Relaxed crystal structures

Fe4Zn (I4/m), relaxed in r2SCAN:
{"group": "I4/m", "cell": {"a": 6.366, "c": 2.996}, "sites": [["Zn", "2a", 0, 0, 0], ["Fe", "8h", 0.1944, 0.399, 0]]}
